Relaxed structures: Fm-3m Cs2TeCl6(110) on R-3m CdCN2(01-12)

1 cell of Cs2TeCl6(110) on 4 of CdCN2(01-12), with [1-10] along [2-1-10]; the film is strained by +1.6% and −3.8% in the plane and +0.6% along its normal. The learned potential PET-MAD placed the film on the substrate, for up to three pairs of terminations. DFT then relaxed up to 6 Å on each side of the interface, with the rest of the substrate held and the rest of the film rigid, and the same atoms of each slab alone.

The interface (28 C, 28 Cd, 30 Cl, 10 Cs, 56 N and 5 Te atoms), relaxed in r2SCAN+rVV10:
157
Lattice="7.0657 0 0 0 10.5452 0 0 0 51.2" pbc="T T F"
N 1.77 1.879 6.645
N 5.303 1.879 6.645
N 1.77 7.151 6.645
N 5.303 7.151 6.645
C 1.769 0.704 6.957
C 5.302 0.704 6.957
Cd 0.003 3.27 7.044
Cd 3.536 3.27 7.044
C 1.769 5.977 6.957
C 5.302 5.977 6.957
Cd 0.003 8.543 7.044
Cd 3.536 8.543 7.044
N 1.769 4.783 7.294
N 5.302 4.783 7.294
N 1.769 10.055 7.294
N 5.302 10.055 7.294
N 3.532 3.132 9.396
N 7.064 3.132 9.396
N 3.532 8.405 9.396
N 7.064 8.405 9.396
Cd 1.765 4.621 9.733
Cd 5.298 4.621 9.733
Cd 1.765 9.894 9.733
Cd 5.298 9.894 9.733
C 0 1.978 9.804
C 3.533 1.978 9.804
C 0 7.251 9.804
C 3.533 7.251 9.804
N 0.001 0.822 10.211
N 3.534 0.822 10.211
N 0.001 6.094 10.211
N 3.534 6.094 10.211
N 1.766 4.309 12.094
N 5.299 4.309 12.094
N 1.766 9.581 12.094
N 5.299 9.581 12.094
Cd 0 0.538 12.569
Cd 3.533 0.538 12.569
C 1.766 3.175 12.569
C 5.299 3.175 12.569
Cd 0 5.811 12.569
Cd 3.533 5.811 12.569
C 1.766 8.447 12.569
C 5.299 8.447 12.569
N 1.766 2.04 13.045
N 5.299 2.04 13.045
N 1.766 7.313 13.045
N 5.299 7.313 13.045
N 0 0.22 14.915
N 3.533 0.22 14.915
N 0 5.492 14.915
N 3.533 5.492 14.915
Cd 1.766 1.722 15.391
Cd 5.299 1.722 15.391
C 0 4.358 15.391
C 3.533 4.358 15.391
Cd 1.766 6.994 15.391
Cd 5.299 6.994 15.391
C 0 9.631 15.391
C 3.533 9.631 15.391
N 0 3.224 15.867
N 3.533 3.224 15.867
N 0 8.496 15.867
N 3.533 8.496 15.867
N 1.766 1.403 17.736
N 5.299 1.403 17.736
N 1.766 6.676 17.736
N 5.299 6.676 17.736
C 1.766 0.269 18.212
C 5.299 0.269 18.212
Cd 0 2.905 18.212
Cd 3.533 2.905 18.212
C 1.766 5.542 18.212
C 5.299 5.542 18.212
Cd 0 8.178 18.212
Cd 3.533 8.178 18.212
N 1.766 4.407 18.688
N 5.299 4.407 18.688
N 1.766 9.68 18.688
N 5.299 9.68 18.688
N 0.001 2.607 20.541
N 3.533 2.607 20.541
N 0 7.901 20.582
N 3.533 7.901 20.582
C 3.541 1.467 20.99
C 7.059 1.467 20.989
Cd 1.767 4.107 21.03
Cd 5.3 4.086 21.039
C 3.544 6.748 21.01
C 7.056 6.748 21.01
Cd 1.767 9.377 21.059
Cd 5.3 9.367 21.055
N 3.548 0.326 21.445
N 7.051 0.326 21.445
N 3.554 5.6 21.438
N 7.047 5.6 21.438
N 5.301 3.804 23.388
N 1.768 3.87 23.352
N 1.767 9.206 23.488
N 5.3 9.175 23.521
Cd 0.005 0.172 23.762
Cd 3.529 0.172 23.763
C 1.768 2.709 23.781
Cd 0.006 5.393 23.775
Cd 3.529 5.393 23.775
C 1.767 8.006 23.82
C 5.301 2.669 23.874
C 5.3 7.991 23.897
N 1.768 6.833 24.133
N 1.767 1.564 24.205
N 5.301 6.83 24.274
N 5.301 1.543 24.37
Cl 3.648 4.377 26.301
Cl 6.963 4.377 26.302
Cs 5.307 7.115 27.743
Cs 5.307 1.737 27.797
Cl 1.774 7.006 28.014
Cl 1.774 1.9 28.099
Te 1.774 4.447 28.053
Cl 0.024 9.721 29.743
Cl 3.528 9.721 29.744
Cl 3.568 4.474 29.822
Cl 7.047 4.474 29.823
Cl 5.309 1.745 31.573
Cs 1.776 1.849 31.643
Cs 1.776 7.086 31.621
Cl 5.308 7.182 31.586
Te 5.309 9.733 31.575
Cl 0.014 9.738 33.405
Cl 3.537 9.74 33.405
Cl 0.004 4.467 33.455
Cl 3.547 4.465 33.455
Cs 5.309 1.814 35.277
Cl 1.772 1.897 35.277
Te 1.776 4.466 35.276
Cl 1.778 7.035 35.276
Cs 5.308 7.119 35.276
Cl 0.004 4.467 37.097
Cl 3.547 4.465 37.098
Cl 0.015 9.737 37.148
Cl 3.537 9.739 37.148
Cs 1.775 1.846 38.969
Cl 5.311 1.763 38.968
Cs 1.776 7.086 38.97
Cl 5.305 7.17 38.97
Te 5.309 9.739 38.969
Cl 0.007 4.462 40.823
Cl 3.546 4.459 40.823
Cl 0.005 9.737 40.828
Cl 3.539 9.738 40.819
Cs 5.311 1.934 42.574
Cs 5.311 6.996 42.564
Cl 1.772 1.897 42.663
Te 1.777 4.466 42.716
Cl 1.775 7.032 42.654
Cl 3.591 4.466 44.445
Cl 7.026 4.468 44.442

The strained slab of Fm-3m Cs2TeCl6(110) alone (30 Cl, 10 Cs and 5 Te atoms), relaxed in r2SCAN+rVV10:
45
Lattice="7.0657 0 0 0 10.5452 0 0 0 32" pbc="T T F"
Cl 3.594 4.5 6.845
Cl 7.026 4.501 6.845
Cl 1.777 1.933 8.625
Te 1.777 4.498 8.559
Cl 1.778 7.063 8.632
Cs 5.311 1.961 8.74
Cs 5.311 7.035 8.746
Cl 3.559 4.496 10.458
Cl 7.062 4.496 10.459
Cl 0.024 9.771 10.478
Cl 3.528 9.772 10.479
Cl 5.311 1.782 12.34
Cs 1.778 1.925 12.296
Cs 1.778 7.07 12.298
Cl 5.309 7.213 12.339
Te 5.31 9.771 12.32
Cl 0.016 9.769 14.133
Cl 3.538 9.771 14.133
Cl 0.005 4.498 14.183
Cl 3.549 4.496 14.183
Cs 5.31 1.845 16.005
Cl 1.774 1.929 16.006
Te 1.777 4.497 16.005
Cl 1.78 7.067 16.004
Cs 5.309 7.15 16.005
Cl 0.005 4.499 17.826
Cl 3.548 4.497 17.826
Cl 0.016 9.769 17.876
Cl 3.538 9.771 17.876
Cl 5.313 1.794 19.697
Cs 1.776 1.878 19.698
Cs 1.777 7.118 19.698
Cl 5.307 7.201 19.698
Te 5.31 9.77 19.698
Cl 3.541 9.77 21.547
Cl 0.009 4.493 21.551
Cl 3.547 4.491 21.552
Cl 0.006 9.768 21.556
Cs 5.313 1.966 23.302
Cs 5.312 7.027 23.293
Cl 1.774 1.928 23.391
Te 1.778 4.497 23.445
Cl 1.776 7.064 23.382
Cl 3.592 4.498 25.174
Cl 7.027 4.5 25.171
